Relaxed surfaces of Cr3Mo2O12 (Pbcn)

Miller indices refer to the conventional cell with roughly a = 12.6 Å, b = 9.1 Å, c = 9.2 Å. A slab's termination, or an adsorbate's site, needn't be the most stable one. Unless it was free, the lattice is the bulk crystal's, which may come from another functional.

A (100) slab with OH added as an adsorbate (12 Cr, 1 H, 8 Mo and 49 O atoms, net moment 1 μB), relaxed in r2SCAN with the first 36 atoms held:
70
Lattice="9.0658 0 0 0 9.0696 0 0 0 27.2075" pbc="T T F"
O 3.07 0.237 6.008
O 5.989 4.765 6.007
O 3.296 2.909 6.998
O 5.778 7.439 6.992
Mo 3.687 1.167 7.273
Mo 5.381 5.7 7.272
O 5.48 0.998 7.363
O 3.588 5.537 7.372
Cr 2.297 4.257 7.854
Cr 6.771 8.791 7.851
O 0.821 3.009 7.979
O 8.248 7.545 7.982
O 8.029 1.122 8.212
O 1.037 5.656 8.211
O 2.975 0.636 8.818
O 6.097 5.17 8.816
Cr 8.898 2.237 9.044
Cr 0.171 6.772 9.045
O 2.868 3.987 9.606
O 6.195 8.521 9.602
O 7.919 3.317 9.786
O 1.152 7.851 9.786
O 0.751 1.491 10.191
O 8.319 6.027 10.194
Cr 2.191 0.228 10.523
Cr 6.878 4.763 10.522
O 5.406 3.525 10.903
O 3.66 8.059 10.906
Mo 3.658 3.388 11.081
Mo 5.409 7.922 11.08
O 3.247 1.691 11.318
O 5.82 6.225 11.316
O 7.641 4.359 12.273
O 1.427 8.893 12.274
O 3.108 4.359 12.435
O 5.96 8.893 12.433
O 7.846 1.662 13.367
O 1.373 6.272 13.484
Mo 8.196 3.374 13.615
Mo 0.894 7.972 13.677
O 0.866 3.564 13.793
O 8.179 8.033 13.821
Cr 6.754 0.209 14.149
Cr 2.371 4.773 14.183
O 5.382 1.581 14.456
O 3.903 5.911 14.484
O 3.324 3.224 14.877
O 5.616 7.947 14.973
O 7.41 3.915 15.123
O 1.613 8.646 15.11
Cr 4.373 2.203 15.591
Cr 4.709 6.759 15.651
O 7.598 0.606 15.888
O 1.604 5.148 15.92
O 3.592 0.984 16.355
O 5.655 5.699 16.53
O 5.265 3.045 16.698
O 3.591 7.395 16.712
Cr 6.768 4.244 16.835
Cr 2.469 8.761 17.221
Mo 8.209 1.116 17.447
O 1.091 1.244 17.437
O 8.173 5.388 17.385
Mo 0.856 5.773 17.399
O 1.036 7.588 17.506
O 7.676 2.768 17.754
H 1.494 1.866 18.063
O 7.607 0.136 18.668
O 1.583 4.995 18.714
O 2.964 9.037 18.695

A (100) slab with OH added as an adsorbate (12 Cr, 1 H, 8 Mo and 49 O atoms, net moment 1 μB), relaxed in r2SCAN with the first 36 atoms held:
70
Lattice="9.0658 0 0 0 9.0696 0 0 0 27.2075" pbc="T T F"
O 3.07 0.237 6.008
O 5.989 4.765 6.007
O 3.296 2.909 6.998
O 5.778 7.439 6.992
Mo 3.687 1.167 7.273
Mo 5.381 5.7 7.272
O 5.48 0.998 7.363
O 3.588 5.537 7.372
Cr 2.297 4.257 7.854
Cr 6.771 8.791 7.851
O 0.821 3.009 7.979
O 8.248 7.545 7.982
O 8.029 1.122 8.212
O 1.037 5.656 8.211
O 2.975 0.636 8.818
O 6.097 5.17 8.816
Cr 8.898 2.237 9.044
Cr 0.171 6.772 9.045
O 2.868 3.987 9.606
O 6.195 8.521 9.602
O 7.919 3.317 9.786
O 1.152 7.851 9.786
O 0.751 1.491 10.191
O 8.319 6.027 10.194
Cr 2.191 0.228 10.523
Cr 6.878 4.763 10.522
O 5.406 3.525 10.903
O 3.66 8.059 10.906
Mo 3.658 3.388 11.081
Mo 5.409 7.922 11.08
O 3.247 1.691 11.318
O 5.82 6.225 11.316
O 7.641 4.359 12.273
O 1.427 8.893 12.274
O 3.108 4.359 12.435
O 5.96 8.893 12.433
O 7.923 1.643 13.355
Mo 8.189 3.371 13.621
O 0.842 3.646 13.733
O 1.511 6.362 13.675
Mo 0.954 8.033 13.735
O 8.25 8.044 13.882
Cr 6.774 0.245 14.152
Cr 2.411 4.679 14.207
O 5.475 1.665 14.376
O 3.15 2.959 14.65
O 4.037 5.718 14.619
O 5.539 7.961 14.829
O 7.435 3.846 15.169
O 1.691 8.815 15.154
Cr 4.357 2.211 15.467
Cr 4.825 6.732 15.639
O 7.502 0.621 15.914
O 1.736 4.882 15.983
O 3.792 0.952 16.303
O 5.04 3.344 16.461
O 5.969 5.909 16.486
O 3.725 7.343 16.725
Cr 6.709 4.21 16.852
Cr 2.375 8.59 16.986
O 0.688 2.092 17.201
O 1.065 7.332 17.295
Mo 8.083 1.308 17.446
Mo 0.937 5.519 17.432
O 8.275 5.043 17.523
H 1.437 1.801 17.767
O 7.046 2.673 17.927
O 2.382 0.414 18.297
O 8.066 0.158 18.666
O 1.756 4.969 18.799

A (100) slab with OH added as an adsorbate (12 Cr, 1 H, 8 Mo and 49 O atoms, net moment 1 μB), relaxed in r2SCAN with the first 36 atoms held:
70
Lattice="9.0658 0 0 0 9.0696 0 0 0 27.2075" pbc="T T F"
O 3.07 0.237 6.008
O 5.989 4.765 6.007
O 3.296 2.909 6.998
O 5.778 7.439 6.992
Mo 3.687 1.167 7.273
Mo 5.381 5.7 7.272
O 5.48 0.998 7.363
O 3.588 5.537 7.372
Cr 2.297 4.257 7.854
Cr 6.771 8.791 7.851
O 0.821 3.009 7.979
O 8.248 7.545 7.982
O 8.029 1.122 8.212
O 1.037 5.656 8.211
O 2.975 0.636 8.818
O 6.097 5.17 8.816
Cr 8.898 2.237 9.044
Cr 0.171 6.772 9.045
O 2.868 3.987 9.606
O 6.195 8.521 9.602
O 7.919 3.317 9.786
O 1.152 7.851 9.786
O 0.751 1.491 10.191
O 8.319 6.027 10.194
Cr 2.191 0.228 10.523
Cr 6.878 4.763 10.522
O 5.406 3.525 10.903
O 3.66 8.059 10.906
Mo 3.658 3.388 11.081
Mo 5.409 7.922 11.08
O 3.247 1.691 11.318
O 5.82 6.225 11.316
O 7.641 4.359 12.273
O 1.427 8.893 12.274
O 3.108 4.359 12.435
O 5.96 8.893 12.433
O 7.835 1.715 13.404
O 1.186 6.199 13.37
Mo 8.216 3.422 13.649
Mo 0.838 7.91 13.608
O 0.903 3.552 13.834
O 8.156 8.066 13.75
Cr 2.35 4.815 14.146
Cr 6.747 0.277 14.16
O 3.679 6.248 14.235
O 5.381 1.628 14.502
O 3.451 3.415 14.918
O 5.614 7.985 14.908
O 7.473 4.019 15.141
O 1.59 8.48 15.114
Cr 4.645 6.795 15.455
Cr 4.4 2.297 15.64
O 7.56 0.594 15.874
O 1.732 5.238 15.941
O 5.474 5.552 16.023
O 3.523 1.102 16.36
O 3.64 7.39 16.671
O 5.314 3.035 16.803
Cr 2.285 8.788 16.807
Cr 6.823 4.242 16.963
O 1.011 0.992 17.353
Mo 8.277 1.137 17.409
O 7.862 2.873 17.639
Mo 1.885 5.734 17.642
O 1.37 7.453 17.824
O 7.048 5.435 17.944
O 3.533 5.286 18.419
O 0.796 4.825 18.533
O 7.65 0.235 18.689
H 3.564 4.598 19.093

A (100) slab (12 Cr, 8 Mo and 48 O atoms), relaxed in HSE06+D4 with the first 36 atoms held:
68
Lattice="9.0658 0 0 0 9.0696 0 0 0 27.2075" pbc="T T F"
O 3.07 0.237 6.008
O 5.989 4.765 6.007
O 3.296 2.909 6.998
O 5.778 7.439 6.992
Mo 3.687 1.167 7.273
Mo 5.381 5.7 7.272
O 5.48 0.998 7.363
O 3.588 5.537 7.372
Cr 2.297 4.257 7.854
Cr 6.771 8.791 7.851
O 0.821 3.009 7.979
O 8.248 7.545 7.982
O 8.029 1.122 8.212
O 1.037 5.656 8.211
O 2.975 0.636 8.818
O 6.097 5.17 8.816
Cr 8.898 2.237 9.044
Cr 0.171 6.772 9.045
O 2.868 3.987 9.606
O 6.195 8.521 9.602
O 7.919 3.317 9.786
O 1.152 7.851 9.786
O 0.751 1.491 10.191
O 8.319 6.027 10.194
Cr 2.191 0.228 10.523
Cr 6.878 4.763 10.522
O 5.406 3.525 10.903
O 3.66 8.059 10.906
Mo 3.658 3.388 11.081
Mo 5.409 7.922 11.08
O 3.247 1.691 11.318
O 5.82 6.225 11.316
O 7.641 4.359 12.273
O 1.427 8.893 12.274
O 3.108 4.359 12.435
O 5.96 8.893 12.433
O 7.776 1.711 13.385
O 1.293 6.246 13.39
Mo 8.188 3.393 13.609
Mo 0.879 7.928 13.611
O 0.855 3.535 13.783
O 8.212 8.068 13.78
Cr 6.737 0.229 14.169
Cr 2.333 4.764 14.171
O 5.265 1.488 14.508
O 3.806 6.024 14.505
O 3.38 3.285 14.889
O 5.69 7.822 14.891
O 7.401 3.99 15.063
O 1.66 8.529 15.066
Cr 4.356 2.235 15.63
Cr 4.713 6.771 15.629
O 7.508 0.618 15.877
O 1.569 5.152 15.882
O 3.496 1.145 16.463
O 5.57 5.681 16.463
O 5.327 3.014 16.672
O 3.74 7.55 16.669
Cr 6.833 4.256 16.822
Cr 2.235 8.79 16.825
O 0.931 0.984 17.308
O 8.137 5.522 17.296
Mo 8.219 1.156 17.401
Mo 0.849 5.69 17.401
O 7.821 2.884 17.65
O 1.25 7.416 17.654
O 7.602 0.243 18.658
O 1.455 4.774 18.662
